Computed properties of ScAgPb (F-43m)

This crystal was modelled from ScAuPb (F-43m; itself a constructed crystal) by replacing Au by Ag.

How was it computed?
The geometry is from r2SCAN (VASP, 500 eV cutoff) under symmetry constraints. Single-point runs followed with RPA@r2SCAN (VASP). Values from PBEsol (VASP) follow a separate relaxation.

Computing times, on virtual CPUs of a shared Intel Xeon server
Method | k-points | One run
r2SCAN (VASP) | 11×11×11 | not given
r2SCAN (GPAW) | 11×11×11 | 3.1 min on 2 CPUs
PBEsol (VASP) | 11×11×11 | not given
rSCAN (GPAW) | 11×11×11 | 2.9 min on 2 CPUs
TM (VASP) | 11×11×11 | not given
HSE06 (VASP) | 10×10×10 | not given
RPA@r2SCAN (VASP) | n/a | not given
One run is the wall time to compute the 3-atom cell from scratch, at fixed geometry with those k-points, plus any analysis of its bands, orbitals and charges, which differs between methods. HSE06 (VASP) takes its exact exchange from every second k-point along each axis. The RPA's time for a cell covers about twenty starts of its program, on the primitive cell and several k-meshes, which count as one run.

The RPA's numerical error is about 5 meV per atom in a crystal with a clear gap and 15 in one without, or at times three times that, so it doesn't resolve smaller differences. The density of states is a broadened average over interpolated bands, and can be 20% or more from the value at the Fermi level itself.

What does the calculation predict?
Formation energy (eV/atom): r2SCAN gives −0.339, PBEsol gives −0.295, RPA@r2SCAN gives −0.272
Volume per atom (Å³): r2SCAN gives 23.82, PBEsol gives 23.18
Bulk modulus (GPa): PBEsol gives 77
Density of states at E_F (states/eV per atom): r2SCAN gives 0.14, PBEsol gives 0.16
Shear modulus (GPa): PBEsol gives 32
Debye temperature from elasticity (K): PBEsol gives 226

It has no band gap in r2SCAN, and the states at the Fermi level are mainly Sc d. It has none in HSE06 either.

What is known of its stability?
At 0 K, r2SCAN finds no imaginary vibration at the zone centre.

Where are the atoms?
data_ScAgPb
_symmetry_space_group_name_H-M 'F-43m'
_symmetry_Int_Tables_number 216
_cell_length_a 6.588
_cell_length_b 6.588
_cell_length_c 6.588
_cell_angle_alpha 90
_cell_angle_beta 90
_cell_angle_gamma 90
loop_
_atom_site_label
_atom_site_fract_x
_atom_site_fract_y
_atom_site_fract_z
Sc1 0 0 0
Ag1 0.25 0.25 0.25
Pb1 0 0 0.5